Relaxed point defects in Ag6SiSO8 (I41/amd)

Each is one defect in a periodic cell, named by the atoms that it adds and removes. Nearby atoms may have rearranged, and its site needn't be the most stable one. Unless it was free, the lattice is the bulk crystal's, which may come from another functional.

Fe in place of one Si atom (Ag24FeO32S4Si3, charge -2, atomic moments summing to 4 μB), loosely relaxed in r2SCAN:
64
Lattice="-6.9337 -6.9337 0 6.9337 -6.9337 0 3.4669 -3.4669 9.0276" pbc="T T T"
Ag -5.503 -6.924 0.013
Ag 5.509 -6.917 0.018
Ag -1.43 -3.473 0.01
Ag 1.419 -3.48 0.018
O -1.571 -8.667 1.222
O 1.567 -8.668 1.22
O 5.574 -8.662 1.349
O 3.482 -10.914 1.407
O -3.47 -6.389 1.391
O 3.473 -6.407 1.402
O 3.463 -3.999 1.392
O 1.369 -1.732 1.352
Ag 0.002 -12.119 1.936
Ag -0.002 -5.205 1.931
S 3.472 -12.124 2.256
Fe -0.004 -8.662 2.261
Si 6.937 -8.663 2.265
S 3.468 -5.199 2.253
Ag -3.457 -8.663 2.573
Ag 3.453 -8.663 2.579
O 2.265 -12.135 3.109
O -2.26 -5.192 3.115
O 2.265 -5.19 3.11
O 4.674 -5.204 3.108
O 6.939 -7.298 3.18
O 0.003 -3.091 3.185
O -0.001 -10.232 3.3
O 0.004 -7.087 3.296
Ag 1.752 -14.168 4.498
Ag -1.726 -10.095 4.537
Ag 1.718 -10.108 4.544
Ag 5.192 -10.095 4.508
Ag -1.72 -7.231 4.536
Ag 1.725 -7.231 4.537
Ag 5.179 -7.248 4.492
Ag 1.756 -3.16 4.499
O 3.477 -14.234 5.847
O -1.25 -12.187 5.91
O 1.172 -12.185 5.926
O 5.754 -12.095 5.931
O -3.455 -10.029 5.863
O 3.457 -10.047 5.854
O 3.458 -7.316 5.853
O 1.242 -5.16 5.91
Ag 0 -8.668 6.438
Ag 6.929 -8.666 6.439
S -0.043 -12.178 6.766
Si -3.456 -8.659 6.771
Si 3.454 -8.679 6.769
S 0.036 -5.161 6.769
Ag 3.464 -12.136 7.111
Ag 3.465 -5.205 7.11
O -0.052 -13.386 7.621
O -0.054 -10.965 7.61
O 6.982 -10.879 7.613
O 0.047 -6.367 7.622
O 2.112 -15.589 7.682
O -2.091 -8.654 7.687
O 2.085 -8.676 7.68
O 4.817 -8.678 7.685
Ag 2.033 -13.856 9.003
Ag 4.902 -13.855 9.004
Ag 2.021 -10.415 8.997
Ag 4.895 -10.411 9.004

Fe in place of one Si atom (Ag24FeO32S4Si3, atomic moments summing to 3.8 μB), loosely relaxed in r2SCAN:
64
Lattice="-6.9337 -6.9337 0 6.9337 -6.9337 0 3.4669 -3.4669 9.0276" pbc="T T T"
Ag 5.501 -6.946 0.011
Ag 1.429 -3.454 0.024
O 1.427 -8.794 1.164
O -1.444 -8.532 1.158
O 5.579 -8.663 1.334
O 1.372 -1.733 1.346
O 3.474 -10.912 1.408
O -3.472 -6.393 1.398
O 3.464 -6.41 1.408
O 3.476 -3.984 1.402
Ag 0.026 -12.108 1.981
Ag -0.021 -5.23 1.996
S 3.469 -12.123 2.259
Fe -0.018 -8.681 2.254
S 3.475 -5.195 2.256
Si 0.004 -1.731 2.258
Ag 3.436 -8.682 2.526
Ag -3.442 -8.639 2.529
O 2.261 -12.132 3.114
O -2.257 -5.191 3.114
O 2.268 -5.199 3.115
O 4.695 -5.188 3.098
O 6.934 -7.3 3.175
O 0.001 -3.092 3.178
O -0.127 -7.236 3.347
O 0.138 -10.099 3.354
Ag 1.717 -14.164 4.513
Ag -1.691 -10.116 4.536
Ag 5.222 -10.103 4.521
Ag 1.696 -7.225 4.531
Ag 5.208 -7.239 4.488
Ag 1.722 -3.167 4.502
Ag 1.838 -10.109 4.586
Ag -1.829 -7.231 4.576
O -3.49 -10.038 5.821
O 3.499 -7.308 5.809
O 3.415 -14.252 5.878
O -1.21 -12.142 5.907
O 1.215 -12.141 5.927
O 5.721 -12.138 5.918
O 3.527 -10.027 5.894
O 1.213 -5.202 5.922
Ag -0.003 -8.666 6.459
Ag 6.929 -8.669 6.49
S -0.004 -12.14 6.766
S 6.931 -12.132 6.769
Si -3.497 -8.7 6.772
Si 3.495 -8.635 6.773
Ag 3.465 -12.135 7.085
Ag 3.468 -5.205 7.051
O -0.011 -13.353 7.618
O -0.01 -10.928 7.615
O 6.931 -10.916 7.616
O 2.101 -8.602 7.648
O -0.005 -6.406 7.624
O 2.1 -15.627 7.723
O -2.114 -8.719 7.665
O 4.82 -8.638 7.741
Ag 4.901 -13.961 8.963
Ag 2.013 -13.825 9.002
Ag -2.028 -10.424 9.024
Ag 4.904 -10.441 9.012
Ag 2.018 -10.291 8.958
Ag 2.027 -6.908 9.022

Fe in place of one Si atom (Ag24FeO32S4Si3, charge -4, atomic moments summing to 4 μB), loosely relaxed in r2SCAN:
64
Lattice="-6.9337 -6.9337 0 6.9337 -6.9337 0 3.4669 -3.4669 9.0276" pbc="T T T"
Ag -5.512 -6.921 0.021
Ag 5.518 -6.895 0.02
Ag -1.417 -3.476 0.016
Ag 1.403 -3.5 0.024
O -1.633 -8.655 1.227
O 1.619 -8.636 1.224
O 3.48 -10.899 1.441
O 5.554 -8.637 1.356
O -3.472 -6.365 1.388
O 3.474 -6.385 1.407
O 3.456 -3.984 1.41
O 1.376 -1.713 1.364
Ag 0.001 -12.141 1.898
Ag -0.005 -5.189 1.881
Fe -0.006 -8.67 2.185
S 3.477 -12.12 2.274
Si 6.93 -8.653 2.257
S 3.46 -5.186 2.267
Ag -3.47 -8.653 2.642
Ag 3.464 -8.652 2.635
O 2.28 -12.143 3.138
O -2.252 -5.197 3.125
O 2.253 -5.183 3.117
O 4.654 -5.193 3.132
O -0.005 -3.108 3.135
O -0.003 -10.249 3.214
O 6.928 -7.281 3.161
O 0.002 -7.089 3.209
Ag 1.762 -14.185 4.508
Ag -1.694 -10.083 4.538
Ag 1.681 -10.1 4.531
Ag 5.195 -10.081 4.507
Ag 5.154 -7.264 4.492
Ag -1.691 -7.245 4.526
Ag 1.707 -7.248 4.509
Ag 1.758 -3.141 4.504
O 3.513 -14.215 5.887
O -1.239 -12.208 5.902
O 5.757 -12.084 5.95
O 3.427 -10.061 5.855
O -3.425 -10.049 5.9
O 3.422 -7.297 5.889
O 1.236 -5.155 5.898
O 1.175 -12.201 5.956
Ag 0 -8.673 6.398
Ag 6.937 -8.671 6.366
S -0.05 -12.194 6.78
Si -3.436 -8.662 6.777
Si 3.444 -8.69 6.759
S 0.047 -5.163 6.775
Ag 3.468 -12.143 7.136
Ag 3.467 -5.214 7.159
O -0.064 -13.394 7.642
O -0.071 -10.981 7.619
O 7.003 -10.898 7.638
O 4.838 -8.702 7.63
O 0.062 -6.378 7.613
O 2.107 -15.588 7.653
O -2.07 -8.659 7.694
O 2.077 -8.706 7.674
Ag 2.045 -13.872 9.019
Ag 4.899 -13.854 9.023
Ag 2.025 -10.416 9.002
Ag 4.894 -10.387 9

Fe in place of one Si atom (Ag24FeO32S4Si3, charge -1, atomic moments summing to 4.8 μB), loosely relaxed in r2SCAN:
64
Lattice="-6.9337 -6.9337 0 6.9337 -6.9337 0 3.4669 -3.4669 9.0276" pbc="T T T"
Ag -5.496 -6.93 0.012
Ag 5.501 -6.924 0.015
Ag -1.44 -3.469 0.006
Ag 1.428 -3.472 0.018
O -1.55 -8.664 1.2
O 1.564 -8.668 1.196
O 5.581 -8.664 1.332
O 1.362 -1.734 1.339
O 3.479 -10.923 1.399
O -3.47 -6.403 1.402
O 3.472 -6.4 1.397
O 3.466 -3.988 1.401
Ag 0.002 -12.109 1.962
Ag -0.002 -5.217 1.959
Fe 0.006 -8.664 2.256
Si 6.936 -8.664 2.26
S -3.462 -5.195 2.256
S 3.468 -5.196 2.255
Ag -3.44 -8.664 2.555
Ag 3.446 -8.665 2.553
O 2.266 -12.132 3.112
O -2.255 -5.189 3.111
O 2.26 -5.19 3.108
O 4.673 -5.206 3.112
O 6.937 -7.304 3.183
O -0.002 -3.084 3.19
O 0.001 -10.221 3.317
O -0.001 -7.103 3.312
Ag 1.746 -14.162 4.5
Ag -1.729 -10.1 4.542
Ag 1.727 -10.107 4.549
Ag 5.192 -10.102 4.508
Ag -1.729 -7.23 4.541
Ag 1.729 -7.231 4.536
Ag 5.186 -7.239 4.492
Ag 1.745 -3.165 4.5
O 3.466 -14.245 5.846
O 3.468 -7.316 5.841
O -1.244 -12.182 5.913
O 1.182 -12.179 5.933
O 5.75 -12.099 5.926
O -3.468 -10.027 5.852
O 3.47 -10.033 5.853
O 1.242 -5.164 5.914
Ag -0.003 -8.668 6.446
Ag 6.929 -8.666 6.469
Si 3.468 -15.601 6.774
S -0.036 -12.173 6.769
Si 3.458 -8.669 6.772
S 0.032 -5.167 6.767
Ag 3.466 -12.137 7.098
Ag 3.465 -5.204 7.072
O -0.047 -13.383 7.623
O -0.048 -10.958 7.611
O 6.972 -10.884 7.613
O 0.038 -6.375 7.617
O 2.109 -15.603 7.697
O -2.107 -8.67 7.699
O 2.093 -8.661 7.688
O 4.811 -8.66 7.704
Ag 2.032 -13.862 9.002
Ag 4.904 -13.863 8.997
Ag 2.022 -10.404 8.994
Ag 4.899 -10.404 9
